Relaxed crystal structures

H3BO3 (P-1), relaxed in r2SCAN+rVV10:
{"group": "P-1", "cell": {"a": 6.948, "b": 7.012, "c": 3.333, "alpha": 66.61, "beta": 86.49, "gamma": 120.75}, "sites": [["B", "2i", 0.3298, 0.6553, 0.0395], ["O", "2i", 0.1972, 0.4248, 0.0541], ["O", "2i", 0.5596, 0.7584, 0.0313], ["O", "2i", 0.2335, 0.7847, 0.0289], ["H", "2i", 0.2853, 0.3523, 0.0329], ["H", "2i", 0.6417, 0.9292, 0.0038], ["H", "2i", 0.073, 0.7063, 0.0033]]}

H3BO3 (P-1), relaxed in r2SCAN+D4:
{"group": "P-1", "cell": {"a": 6.964, "b": 7.015, "c": 3.384, "alpha": 67.48, "beta": 86.13, "gamma": 120.61}, "sites": [["B", "2i", 0.3304, 0.6574, 0.0324], ["O", "2i", 0.1992, 0.4289, 0.0417], ["O", "2i", 0.5588, 0.759, 0.0266], ["O", "2i", 0.234, 0.7861, 0.025], ["H", "2i", 0.2866, 0.3555, 0.0244], ["H", "2i", 0.6402, 0.928, 0.0038], ["H", "2i", 0.0735, 0.7068, 0.0039]]}

NH4BF4 (F-43m), relaxed in r2SCAN+rVV10:
{"group": "F-43m", "cell": {"a": 7.189}, "sites": [["N", "4a", 0, 0, 0], ["B", "4b", 0.5, 0.5, 0.5], ["F", "16e", 0.3876, 0.3876, 0.3876], ["H", "16e", 0.0823, 0.0823, 0.0823]]}

(H3O)BF4 (R3), relaxed in r2SCAN+rVV10:
{"group": "R3", "cell": {"a": 5.666, "c": 10.724}, "sites": [["B", "3a", 0, 0, 0], ["F", "3a", 0, 0, 0.128], ["F", "9b", 0.2513, 0.211, -0.0452], ["O", "3a", 0, 0, 0.3738], ["H", "9b", -0.0198, -0.1735, 0.3393]]}

NH4BF4 (P-4), relaxed in r2SCAN+rVV10:
{"group": "P-4", "cell": {"a": 4.812, "c": 4.219}, "sites": [["N", "1a", 0, 0, 0], ["B", "1d", 0.5, 0.5, 0.5], ["F", "4h", 0.2704, 0.4366, 0.3097], ["H", "4h", 0.0958, 0.1483, 0.1371]]}

NaH2F2(BF4) (C2), relaxed in r2SCAN+rVV10:
{"group": "C2", "cell": {"a": 11.444, "b": 4.476, "c": 4.68, "beta": 97.98}, "sites": [["Na", "2a", 0, 0, 0], ["B", "2b", 0, 0.4734, 0.5], ["F", "4c", 0.0765, 0.2944, 0.3661], ["F", "4c", -0.0649, 0.6535, 0.2896], ["F", "4c", 0.2016, 0.0972, -0.0587], ["H", "4c", 0.2359, 0.2866, 0.0002]]}

NH4BF4 (F-43m), relaxed in r2SCAN+rVV10:
{"group": "F-43m", "cell": {"a": 7.762}, "sites": [["N", "4d", 0.75, 0.75, 0.75], ["B", "4b", 0.5, 0.5, 0.5], ["F", "16e", 0.396, 0.396, 0.396], ["H", "16e", 0.6741, 0.6741, 0.6741]]}

Rb2(BF4)(HF2) (R3m), relaxed in r2SCAN+rVV10:
{"group": "R3m", "cell": {"a": 4.956, "c": 23.852}, "sites": [["Rb", "3a", 0, 0, 0.2603], ["Rb", "3a", 0, 0, 0.7582], ["B", "3a", 0, 0, 0.5071], ["F", "3a", 0, 0, 0.4483], ["F", "9b", 0.1528, -0.1528, 0.5271], ["F", "3a", 0, 0, 0.9745], ["F", "3a", 0, 0, 0.0698], ["H", "3a", 0, 0, 0.0221]]}

K2(BF4)(HF2) (R3m), relaxed in r2SCAN+rVV10:
{"group": "R3m", "cell": {"a": 5.028, "c": 18.661}, "sites": [["K", "3a", 0, 0, 0.2564], ["K", "3a", 0, 0, 0.7509], ["B", "3a", 0, 0, 0.5035], ["F", "3a", 0, 0, 0.4277], ["F", "9b", 0.1501, -0.1501, 0.5296], ["F", "3a", 0, 0, 0.9945], ["F", "3a", 0, 0, 0.1158], ["H", "3a", 0, 0, 0.0542]]}
